Relaxed structures from a DFT study of the gas-phase reaction Si(OCH3)3(CH2CH2CH3) + Si(OH)(NH2)3 → Si(NH2)3(OSi(OCH3)2(CH2CH2CH3)) + CH3OH; second reactant: a molecular model of a silanol on nitride, surface modeled: silicon nitride

They can include metastable forms and fragments. Learned potentials proposed many of the starting structures.

A free molecule (5 C, 19 H, 3 N, 3 O and 2 Si atoms, singlet), relaxed in ωB97X-D3(BJ):
32
pbc="F F F"
C 1.694 -1.828 1.201
H 1.151 -2.704 1.594
H 2.766 -2.084 1.183
H 1.371 -1.674 0.158
C 1.435 -0.591 2.061
H 1.977 0.269 1.633
H 1.859 -0.75 3.067
C -0.054 -0.231 2.188
H -0.181 0.631 2.864
H -0.612 -1.062 2.656
Si -0.885 0.228 0.594
O -1.293 -1.071 -0.345
C -2.119 -2.106 0.157
H -2.994 -1.703 0.697
H -1.558 -2.765 0.842
H -2.48 -2.711 -0.689
O -2.253 1.032 1.011
C -3.114 1.582 0.03
H -3.99 2.015 0.535
H -2.607 2.379 -0.541
H -3.462 0.811 -0.681
O 0.046 1.161 -0.346
Si 1.165 1.127 -1.549
N 0.997 -0.423 -2.253
H 0.133 -0.931 -2.136
H 1.517 -0.7 -3.069
N 2.81 1.252 -1.115
H 3.204 2.124 -0.8
H 3.313 0.449 -0.773
N 0.845 2.565 -2.425
H -0.105 2.882 -2.543
H 1.425 2.827 -3.207

The products' complex (6 C, 23 H, 3 N, 4 O and 2 Si atoms, singlet), relaxed in ωB97X-D3(BJ):
38
pbc="F F F"
C 1.694 2.133 2.308
H 2.378 1.629 3.01
H 0.697 2.175 2.776
H 2.048 3.169 2.177
C 1.626 1.391 0.974
H 0.943 1.928 0.295
H 2.616 1.399 0.487
C 1.144 -0.059 1.123
H 1.834 -0.628 1.772
H 0.16 -0.069 1.622
Si 0.971 -0.945 -0.49
O 0.083 -2.334 -0.336
C 0.506 -3.364 0.541
H -0.148 -4.238 0.398
H 1.547 -3.667 0.335
H 0.437 -3.047 1.596
O -1.904 1.598 1.415
C -2.296 1.275 2.732
H -3.364 0.995 2.796
H -1.695 0.447 3.156
H -2.138 2.163 3.362
O 2.477 -1.299 -1.028
C 2.701 -1.842 -2.317
H 3.784 -1.986 -2.453
H 2.331 -1.163 -3.104
H 2.199 -2.819 -2.434
N -1.59 0.26 -3.546
H -1.188 -0.528 -4.027
H -2.411 0.616 -4.007
Si -1.324 0.502 -1.877
N -2.291 -0.339 -0.695
H -3.294 -0.277 -0.806
H -2.018 -1.302 -0.534
N -1.627 2.146 -1.582
H -1.734 2.486 -0.636
H -1.287 2.851 -2.216
O 0.188 -0.081 -1.621
H -2.055 0.824 0.833

The reactants' complex (6 C, 23 H, 3 N, 4 O and 2 Si atoms, singlet), relaxed in ωB97X-D3(BJ):
38
pbc="F F F"
C 2.686 1.113 2.611
H 2.784 1.999 1.962
H 3.592 0.501 2.471
H 2.67 1.459 3.657
C 1.429 0.318 2.26
H 1.335 -0.545 2.943
H 0.538 0.944 2.443
C 1.41 -0.166 0.803
H 1.461 0.69 0.11
H 2.304 -0.78 0.59
Si -0.099 -1.152 0.394
O -0.124 -2.609 1.158
C 0.936 -3.539 1.029
H 0.63 -4.487 1.498
H 1.177 -3.734 -0.031
H 1.849 -3.179 1.535
O -1.501 -0.428 0.834
C -2.214 -0.674 2.035
H -1.708 -0.21 2.899
H -3.217 -0.231 1.937
H -2.314 -1.754 2.225
O -0.107 -1.35 -1.239
C -1.21 -1.97 -1.9
H -0.869 -2.315 -2.888
H -2.025 -1.243 -2.032
H -1.575 -2.84 -1.328
N 0.142 3.596 -2.755
H 0.843 3.597 -3.478
H -0.429 4.425 -2.778
Si -0.482 2.102 -2.191
N -1.904 1.411 -2.888
H -2.796 1.838 -2.688
H -1.867 1.085 -3.842
N -0.933 2.356 -0.561
H -0.347 2.926 0.028
H -1.397 1.623 -0.043
O 0.749 1.065 -2.541
H 0.585 0.157 -2.24
